Relaxed surfaces of Zr5InBi3 (P63/mcm)

Miller indices refer to the conventional cell with roughly a = 9.0 Å, c = 6.0 Å. A slab's termination, or an adsorbate's site, needn't be the most stable one. Unless it was free, the lattice is the bulk crystal's, which may come from another functional.

A (10-10) slab (12 Bi, 4 In and 20 Zr atoms), relaxed in r2SCAN:
36
Lattice="5.9857 0 0 0 8.9613 0 0 0 28.7277" pbc="T T F"
Bi 1.496 2.598 7.363
Bi 4.489 6.363 7.363
Zr 0 0 8.175
Zr 2.993 0 8.175
Zr 4.489 3.001 8.29
Zr 1.496 5.96 8.29
In 0 4.481 10.333
In 2.993 4.481 10.333
Zr 1.496 1.972 10.517
Zr 4.489 6.989 10.517
Bi 4.489 1.047 10.618
Bi 1.496 7.914 10.618
Zr 4.489 3.293 12.618
Zr 1.496 5.668 12.618
Zr 0 0 13.15
Zr 2.993 0 13.15
Bi 1.496 2.739 13.472
Bi 4.489 6.223 13.472
Bi 4.489 1.742 15.255
Bi 1.496 7.219 15.255
Zr 0 4.481 15.577
Zr 2.993 4.481 15.577
Zr 1.496 1.187 16.11
Zr 4.489 7.774 16.11
Bi 1.496 3.434 18.109
Bi 4.489 5.527 18.109
Zr 4.489 2.508 18.211
Zr 1.496 6.453 18.211
In 0 0 18.394
In 2.993 0 18.394
Zr 1.496 1.479 20.438
Zr 4.489 7.482 20.438
Zr 0 4.481 20.553
Zr 2.993 4.481 20.553
Bi 4.489 1.882 21.365
Bi 1.496 7.079 21.365

A (11-20) slab (18 Bi, 6 In and 30 Zr atoms), relaxed in r2SCAN:
54
Lattice="5.9857 0 0 0 15.5214 0 0 0 27.9211" pbc="T T F"
Bi 4.489 4.493 7.776
Bi 4.489 11.028 7.776
Zr 1.496 0 7.904
Bi 4.489 0 8.139
Zr 1.496 5.131 8.396
Zr 1.496 10.39 8.396
In 0.054 7.761 8.961
In 2.939 7.761 8.961
Zr 0.039 2.491 9.622
Zr 2.954 2.491 9.622
Zr 0.039 13.031 9.622
Zr 2.954 13.031 9.622
Zr 4.489 5.782 10.615
Zr 4.489 9.739 10.615
Bi 1.496 0 10.774
Bi 1.496 4.81 11.256
Bi 1.496 10.711 11.256
Zr 4.489 0 11.373
Zr 1.496 7.761 11.892
Bi 4.489 3.095 12.205
Bi 4.489 12.426 12.205
Zr 1.496 2.24 12.822
Zr 1.496 13.282 12.822
Bi 4.489 7.761 12.905
In 0 0 13.961
In 2.993 0 13.961
Zr 0 5.241 13.961
Zr 2.993 5.241 13.961
Zr 0 10.28 13.961
Zr 2.993 10.28 13.961
Bi 1.496 7.761 15.016
Zr 4.489 2.24 15.099
Zr 4.489 13.282 15.099
Bi 1.496 3.095 15.716
Bi 1.496 12.426 15.716
Zr 4.489 7.761 16.029
Zr 1.496 0 16.548
Bi 4.489 4.81 16.665
Bi 4.489 10.711 16.665
Bi 4.489 0 17.147
Zr 1.496 5.782 17.306
Zr 1.496 9.739 17.306
Zr 3.032 2.491 18.299
Zr 5.947 2.491 18.299
Zr 3.032 13.031 18.299
Zr 5.947 13.031 18.299
In 3.047 7.761 18.961
In 5.932 7.761 18.961
Zr 4.489 5.131 19.525
Zr 4.489 10.39 19.525
Bi 1.496 0 19.782
Zr 4.489 0 20.017
Bi 1.496 4.493 20.145
Bi 1.496 11.028 20.145

A (11-22) slab (30 Bi, 10 In and 50 Zr atoms), relaxed in r2SCAN:
90
Lattice="10.7765 0 0 0 15.5214 0 0 0 26.2932" pbc="T T F"
In 8.823 7.761 7.345
In 3.601 0 7.496
Bi 6.819 0 7.514
Bi 6.324 4.858 7.728
Bi 6.324 10.664 7.728
Zr 1.587 2.046 8.05
Zr 1.587 13.476 8.05
Bi 0.098 4.726 8.138
Bi 0.098 10.795 8.138
Zr 8.513 2.58 8.324
Zr 8.513 12.941 8.324
Zr 3.257 4.995 8.353
Zr 0.804 7.761 8.354
Zr 3.257 10.526 8.353
Bi 10.288 0 8.499
Zr 6.146 7.761 8.481
Zr 5.046 2.298 8.888
Zr 5.046 13.224 8.888
Bi 3.419 7.761 9.706
Zr 8.481 5.65 9.931
Zr 8.481 9.871 9.931
Zr 2.099 0 10.548
Zr 7.931 0 10.489
Zr 10.338 2.561 10.617
Bi 2.727 2.989 10.579
Bi 2.727 12.532 10.579
Zr 10.338 12.961 10.617
In 4.994 0 10.656
Zr 4.975 5.197 10.695
Zr 4.975 10.325 10.695
In 10.277 7.761 10.773
Bi 7.236 3.027 10.968
Bi 7.236 12.495 10.968
Zr 1.55 5.664 11.106
Zr 1.55 9.857 11.106
Bi 6.799 7.761 11.381
Bi 10.388 0 12.409
Zr 4.786 2.175 12.651
Zr 4.786 13.347 12.651
Bi 9.782 4.831 12.759
Zr 4.162 7.761 12.811
Bi 9.782 10.69 12.759
In 6.649 0 13.147
Zr 1.261 2.611 13.147
Zr 6.649 5.169 13.147
In 1.261 7.761 13.147
Zr 6.649 10.353 13.147
Zr 1.261 12.91 13.147
Bi 3.517 4.831 13.534
Zr 9.137 7.761 13.482
Bi 3.517 10.69 13.534
Zr 8.513 2.175 13.642
Zr 8.513 13.347 13.642
Bi 2.911 0 13.885
Bi 6.5 7.761 14.912
Zr 0.972 5.664 15.187
Zr 0.972 9.857 15.187
Bi 6.063 3.027 15.325
Bi 6.063 12.495 15.325
In 3.021 7.761 15.52
In 8.305 0 15.638
Zr 8.324 5.197 15.598
Zr 8.324 10.325 15.598
Zr 0.423 0 15.745
Zr 2.961 2.561 15.676
Bi 10.572 2.989 15.714
Bi 10.572 12.532 15.714
Zr 2.961 12.961 15.676
Zr 5.368 0 15.804
Zr 4.818 5.65 16.363
Zr 4.818 9.871 16.363
Bi 9.88 7.761 16.588
Zr 8.253 2.298 17.405
Zr 8.253 13.224 17.405
Bi 3.011 0 17.794
Zr 7.153 7.761 17.812
Zr 10.042 4.995 17.941
Zr 1.718 7.761 17.939
Zr 10.042 10.526 17.941
Zr 4.786 2.58 17.97
Zr 4.786 12.941 17.97
Zr 0.935 2.046 18.243
Bi 2.424 4.726 18.156
Bi 2.424 10.795 18.156
Zr 0.935 13.476 18.243
Bi 6.975 4.858 18.565
Bi 6.975 10.664 18.565
Bi 6.48 0 18.779
In 9.698 0 18.797
In 4.475 7.761 18.948

A (0001) slab (24 Bi, 8 In and 40 Zr atoms), relaxed in r2SCAN:
72
Lattice="8.9613 0 0 0 15.5214 0 0 0 26.9715" pbc="T T F"
In 3.589 7.76 7.129
Zr 4.475 2.623 7.813
Zr 0.144 10.302 7.834
Bi 1.622 2.987 8.721
Bi 6.313 4.83 8.726
Bi 6.192 10.768 8.668
Bi 1.794 12.65 8.721
Bi 5.559 15.444 8.677
Bi 0.975 7.612 8.851
Zr 2.582 0.109 9.221
Zr 7.604 2.149 9.229
Zr 3.352 5.458 9.158
Zr 6.964 7.863 9.247
Zr 3.114 9.948 9.183
Zr 7.774 13.274 9.232
In 0.024 0.001 10.402
Zr 8.953 5.138 10.422
Zr 4.509 12.94 10.366
Zr 4.492 2.572 10.536
In 4.425 7.758 10.461
Zr 0.006 10.356 10.559
Zr 5.739 5.59 11.934
Zr 5.72 9.955 11.901
Zr 1.274 13.373 11.945
Zr 6.477 15.502 11.918
Zr 1.246 2.158 11.954
Bi 7.247 2.995 12.047
Bi 2.733 4.768 12.019
Zr 1.947 7.738 11.989
Bi 2.769 10.767 12.028
Bi 7.225 12.537 12.046
Bi 3.484 15.5 12.023
Bi 7.91 7.746 12.061
Zr 4.479 2.596 13.474
Zr 0.002 5.165 13.498
In 4.482 7.769 13.481
Zr 0.002 10.347 13.492
Zr 4.478 12.935 13.479
In 8.96 15.513 13.491
Bi 5.531 0.014 14.911
Bi 6.195 4.766 14.924
Bi 0.997 7.782 14.949
Bi 6.217 10.745 14.926
Bi 1.711 12.515 14.944
Zr 2.534 0.023 14.982
Zr 7.703 2.171 15.037
Bi 1.748 2.992 14.952
Zr 3.235 5.603 15.018
Zr 3.206 9.909 15.027
Zr 6.965 7.78 15.054
Zr 7.722 13.327 15.071
Zr 8.95 5.189 16.435
Zr 4.475 12.926 16.413
In 0.056 0.002 16.51
Zr 4.489 2.623 16.549
In 4.456 7.76 16.57
Zr 8.933 10.342 16.606
Zr 5.838 5.611 17.743
Zr 5.668 10.008 17.74
Zr 6.477 15.42 17.724
Zr 1.129 2.303 17.814
Zr 1.898 7.652 17.751
Zr 1.367 13.335 17.788
Bi 3.506 0.149 18.12
Bi 7.129 2.931 18.245
Bi 2.859 4.774 18.251
Bi 7.883 7.838 18.295
Bi 2.686 10.632 18.251
Bi 7.25 12.514 18.304
Zr 4.336 12.98 19.138
Zr 0.006 5.137 19.158
In 0.891 0 19.842
